Relaxed structures: Pnma CaSnO3(001) on Pbam Bi2Al4O9(010)

1 cell of CaSnO3(001) on 1 of Bi2Al4O9(010), with [100] along [001]; the film is strained by −0.1% and −2.4% in the plane and +1.0% along its normal. The learned potential PET-MAD placed the film on the substrate, for up to three pairs of terminations. DFT then relaxed up to 6 Å on each side of the interface, with the rest of the substrate held and the rest of the film rigid, and the same atoms of each slab alone.

The interface (20 Al, 10 Bi, 14 Ca, 87 O and 14 Sn atoms), relaxed in r2SCAN+rVV10:
145
Lattice="5.6766 0 0 0 7.6954 0 0 0 56" pbc="T T F"
Bi 5.572 1.95 7.02
O 1.671 2.85 7.266
O 4.438 3.17 8.193
Al 2.818 2.617 8.551
O 0.07 0.734 8.777
O 2.887 0.828 8.839
Al 1.49 7.62 9.705
Al 4.265 7.638 9.713
O 2.351 3.442 10.022
O 2.864 6.432 10.083
O 0.027 6.534 10.166
Bi 0.128 2.687 10.908
Al 2.767 4.877 10.923
O 1.446 0.922 11.26
O 4.269 0.934 11.251
O 4.231 4.781 11.949
O 1.386 4.856 12.04
Al 2.868 1.151 12.335
Bi 5.615 6.415 12.308
O 2.83 2.782 12.961
O 0 2.746 13.096
O 2.838 0 13.65
Al 1.477 3.848 13.65
Al 4.199 3.848 13.65
O 0 4.949 14.204
O 2.838 4.905 14.356
Bi 0 1.285 14.987
Al 2.838 6.551 14.963
O 1.421 2.874 15.32
O 4.256 2.874 15.32
O 1.421 6.722 16.031
O 4.256 6.722 16.031
Al 2.838 2.703 16.387
Bi 0 5.132 16.363
O 2.838 1.058 16.995
O 0 1.102 17.146
Al 1.477 0 17.701
Al 4.199 0 17.701
O 2.838 3.848 17.701
O 0 6.594 18.255
O 2.838 6.638 18.407
Bi 0 2.563 19.038
Al 2.838 4.992 19.014
O 1.421 0.974 19.371
O 4.256 0.974 19.371
O 1.421 4.821 20.082
O 4.256 4.821 20.082
Al 2.838 1.145 20.438
Bi 0 6.411 20.414
O 2.838 2.79 21.046
O 0 2.746 21.197
O 2.838 0 21.751
Al 1.477 3.848 21.751
Al 4.199 3.848 21.751
O 0.016 4.942 22.344
O 2.837 4.903 22.44
Al 2.872 6.535 23.048
Bi 5.621 1.304 23.126
O 1.4 2.847 23.386
O 4.225 2.914 23.47
O 4.271 6.738 24.131
O 1.459 6.751 24.12
Al 2.771 2.811 24.519
Bi 0.118 5.035 24.52
O 0.028 1.148 25.28
O 2.869 1.219 25.304
O 2.387 4.201 25.506
Al 1.496 0.03 25.678
Al 4.267 0.008 25.677
O 0.085 6.786 26.461
O 2.889 6.834 26.584
Al 2.813 5.058 26.976
O 4.408 4.526 27.466
O 1.702 4.849 28.33
Bi 5.555 5.863 28.442
O 3.501 2.509 30.491
O 3.547 6.58 30.48
Ca 2.363 4.53 30.616
O 5.554 4.592 30.649
Ca 2.37 0.703 31.236
Sn 5.168 2.722 31.473
O 0.026 0.729 31.587
Sn 5.18 6.437 31.567
O 1.319 3.052 32.401
O 1.349 6.114 32.415
O 4.309 2.988 33.261
O 4.319 6.176 33.322
O 2.742 0.733 33.506
Sn 2.477 2.668 34.108
Sn 2.47 6.501 34.135
Ca 5.674 4.553 34.182
Ca 5.017 0.75 34.278
O 2.25 4.582 34.744
O 0.805 2.251 35.268
O 0.807 6.943 35.28
O 3.603 2.249 35.837
O 3.602 6.931 35.838
O 5.069 4.59 36.344
Ca 2.156 0.742 36.872
Sn 5.297 2.667 36.944
Sn 5.297 6.514 36.944
Ca 2.761 4.59 37.015
O 5.524 0.743 37.543
O 1.314 3.084 38.051
O 1.315 6.096 38.05
O 4.153 3.085 38.62
O 4.153 6.095 38.619
O 2.687 0.743 39.126
Sn 2.459 2.666 39.726
Ca 5.6 4.59 39.655
Sn 2.459 6.514 39.726
Ca 4.995 0.742 39.798
O 2.231 4.59 40.326
O 0.764 2.25 40.832
O 0.765 6.931 40.833
O 3.603 2.249 41.403
O 3.602 6.931 41.403
O 5.069 4.59 41.909
Ca 2.156 0.742 42.437
Sn 5.297 2.667 42.509
Sn 5.297 6.514 42.509
Ca 2.761 4.59 42.58
O 5.524 0.743 43.108
O 1.314 3.084 43.616
O 1.315 6.096 43.615
O 4.118 3.097 44.171
O 4.117 6.083 44.17
O 2.672 0.743 44.707
Ca 5.553 4.591 45.237
Ca 4.945 0.743 45.293
Sn 2.447 2.665 45.315
Sn 2.447 6.515 45.314
O 2.18 4.59 45.941
O 0.635 2.325 46.215
O 0.633 6.851 46.212
O 3.638 2.304 46.992
O 3.635 6.877 46.991
Sn 5.454 2.577 48.015
O 4.92 4.591 47.981
Sn 5.453 6.604 48.013
Ca 2.57 4.593 48.205
Ca 2.605 0.745 48.488
O 4.937 0.743 48.814
O 1.487 2.735 48.959
O 1.486 6.447 48.957

The strained slab of Pnma CaSnO3(001) alone (14 Ca, 42 O and 14 Sn atoms), relaxed in r2SCAN+rVV10:
70
Lattice="5.6766 0 0 0 7.6954 0 0 0 32" pbc="T T F"
O 3.435 2.597 6.775
O 3.435 6.58 6.775
O 5.643 4.588 6.932
Ca 2.315 4.588 7.242
Ca 2.343 0.741 7.513
Sn 5.138 2.751 7.718
Sn 5.138 6.425 7.718
O 5.664 0.74 7.758
O 1.274 3.023 8.735
O 1.273 6.153 8.735
O 4.275 3.008 9.512
O 4.274 6.168 9.512
O 2.735 0.74 9.785
Sn 2.467 2.664 10.411
Ca 5.649 4.588 10.428
Sn 2.466 6.512 10.41
Ca 5.033 0.741 10.498
O 2.236 4.588 11.014
O 0.795 2.234 11.551
O 0.794 6.943 11.551
O 3.6 2.247 12.109
O 3.599 6.928 12.11
O 5.066 4.588 12.616
Ca 2.153 0.74 13.143
Sn 5.294 2.665 13.216
Sn 5.294 6.512 13.215
Ca 2.758 4.588 13.287
O 5.521 0.741 13.815
O 1.311 3.082 14.322
O 1.312 6.094 14.322
O 4.15 3.083 14.892
O 4.15 6.093 14.89
O 2.684 0.741 15.398
Ca 5.597 4.588 15.926
Sn 2.456 2.664 15.998
Sn 2.455 6.512 15.998
Ca 4.992 0.74 16.07
O 2.228 4.588 16.597
O 0.761 2.248 17.103
O 0.762 6.929 17.105
O 3.6 2.247 17.674
O 3.599 6.928 17.675
O 5.066 4.588 18.181
Ca 2.153 0.74 18.709
Sn 5.294 2.665 18.781
Sn 5.294 6.512 18.78
Ca 2.758 4.588 18.852
O 5.521 0.741 19.38
O 1.311 3.082 19.887
O 1.312 6.094 19.887
O 4.115 3.095 20.442
O 4.114 6.081 20.441
O 2.669 0.741 20.979
Ca 5.55 4.589 21.509
Ca 4.942 0.741 21.565
Sn 2.444 2.663 21.587
Sn 2.444 6.513 21.586
O 2.177 4.588 22.212
O 0.632 2.323 22.486
O 0.63 6.849 22.483
O 3.635 2.302 23.263
O 3.632 6.875 23.263
Sn 5.451 2.575 24.287
O 4.917 4.589 24.253
Sn 5.45 6.602 24.285
Ca 2.567 4.591 24.477
Ca 2.602 0.743 24.759
O 4.934 0.741 25.085
O 1.484 2.733 25.231
O 1.483 6.446 25.229
